Relaxed structures: P42/mnm NiF2(100) on P42/mnm MnF2(101)

2 cells of NiF2(100) on 1 of MnF2(101), with [010] along [010]; the film is strained by +4.7% and −4.4% in the plane and −0.8% along its normal. The learned potential PET-MAD placed the film on the substrate, for up to three pairs of terminations. DFT then relaxed up to 6 Å on each side of the interface, with the rest of the substrate held and the rest of the film rigid, and the same atoms of each slab alone.

The interface (60 F, 14 Mn and 16 Ni atoms), relaxed in r2SCAN+rVV10:
90
Lattice="4.8354 0 0 0 5.8483 0 0 0 50.4" pbc="T T F"
F 0.948 1.115 6.867
F 1.47 4.039 6.867
Mn 2.418 2.33 7.694
Mn 0 5.254 7.694
F 3.366 0.621 8.52
F 3.887 3.545 8.52
F 1.47 2.189 9.587
F 0.948 5.113 9.587
Mn 2.418 0.48 10.413
Mn 0 3.404 10.413
F 3.887 1.695 11.24
F 3.366 4.619 11.24
F 1.47 0.338 12.307
F 0.948 3.262 12.307
Mn 0 1.553 13.133
Mn 2.418 4.478 13.133
F 3.366 2.768 13.96
F 3.887 5.693 13.96
F 0.948 1.412 15.027
F 1.47 4.336 15.027
Mn 2.418 2.627 15.853
Mn 0 5.551 15.853
F 3.366 0.918 16.68
F 3.887 3.842 16.68
F 1.47 2.486 17.747
F 0.948 5.41 17.747
Mn 2.418 0.777 18.573
Mn 0 3.701 18.573
F 3.887 1.992 19.4
F 3.366 4.916 19.4
F 1.456 0.622 20.442
F 0.974 3.531 20.45
Mn 0.009 1.814 21.283
Mn 2.399 4.798 21.288
F 3.426 3.105 22.051
F 3.832 0.165 22.189
F 1.002 1.599 23.135
F 1.369 4.539 23.12
Mn 2.466 2.858 23.849
Mn 0.007 5.787 24.099
F 3.536 1.376 24.897
F 3.628 4.298 24.924
F 1.434 2.862 25.692
F 1.366 5.776 25.717
Ni 2.423 1.38 26.574
Ni 2.441 4.325 26.567
F 3.47 2.847 27.429
F 3.485 5.779 27.419
F 1.043 1.387 27.996
F 1.044 4.31 27.986
Ni 0.033 2.849 28.863
Ni 0.039 5.771 28.868
F 3.889 1.384 29.784
F 3.887 4.311 29.782
F 1.478 2.848 30.246
F 1.481 5.771 30.246
Ni 2.445 1.385 31.171
Ni 2.445 4.309 31.171
F 3.381 2.848 32.106
F 3.381 5.772 32.106
F 0.964 1.388 32.529
F 0.964 4.312 32.529
Ni 0.028 2.849 33.463
Ni 0.028 5.773 33.463
F 3.929 1.384 34.4
F 3.929 4.308 34.4
F 1.511 2.845 34.819
F 1.511 5.769 34.819
Ni 2.445 1.385 35.755
Ni 2.445 4.309 35.755
F 3.381 2.848 36.69
F 3.381 5.772 36.69
F 0.964 1.388 37.113
F 0.964 4.312 37.113
Ni 0.028 2.849 38.046
Ni 0.028 5.773 38.046
F 3.935 1.386 38.979
F 3.935 4.31 38.979
F 1.509 2.85 39.388
F 1.509 5.775 39.388
Ni 2.443 1.388 40.311
Ni 2.443 4.312 40.311
F 3.385 2.85 41.237
F 3.385 5.774 41.237
F 1.044 1.387 41.717
F 1.044 4.311 41.717
Ni 4.804 2.848 42.591
Ni 4.804 5.772 42.591
F 4.253 1.385 43.632
F 4.253 4.31 43.632

The strained slab of P42/mnm NiF2(100) alone (32 F and 16 Ni atoms), relaxed in r2SCAN+rVV10:
48
Lattice="4.8354 0 0 0 5.8483 0 0 0 32" pbc="T T F"
F 1.78 2.845 6.955
F 1.779 5.77 6.955
Ni 2.437 1.383 7.978
Ni 2.437 4.308 7.978
F 3.457 2.846 8.884
F 3.457 5.769 8.884
F 0.993 1.384 9.327
F 0.993 4.309 9.327
Ni 0.042 2.846 10.271
Ni 0.042 5.771 10.271
F 3.929 1.384 11.217
F 3.928 4.309 11.216
F 1.511 2.846 11.615
F 1.51 5.77 11.616
Ni 2.454 1.384 12.56
Ni 2.454 4.308 12.56
F 3.39 2.847 13.495
F 3.39 5.771 13.495
F 0.973 1.387 13.918
F 0.973 4.311 13.918
Ni 0.037 2.847 14.852
Ni 0.037 5.772 14.852
F 3.938 1.383 15.789
F 3.938 4.307 15.789
F 1.52 2.844 16.207
F 1.52 5.768 16.207
Ni 2.454 1.384 17.144
Ni 2.454 4.308 17.144
F 3.39 2.847 18.078
F 3.39 5.771 18.078
F 0.973 1.387 18.502
F 0.973 4.311 18.502
Ni 0.037 2.847 19.435
Ni 0.037 5.772 19.435
F 3.943 1.384 20.368
F 3.943 4.308 20.368
F 1.518 2.849 20.776
F 1.518 5.773 20.776
Ni 2.451 1.387 21.7
Ni 2.451 4.311 21.7
F 3.394 2.848 22.625
F 3.394 5.773 22.625
F 1.053 1.385 23.105
F 1.053 4.309 23.105
Ni 4.813 2.847 23.98
Ni 4.813 5.771 23.98
F 4.262 1.384 25.021
F 4.262 4.308 25.021
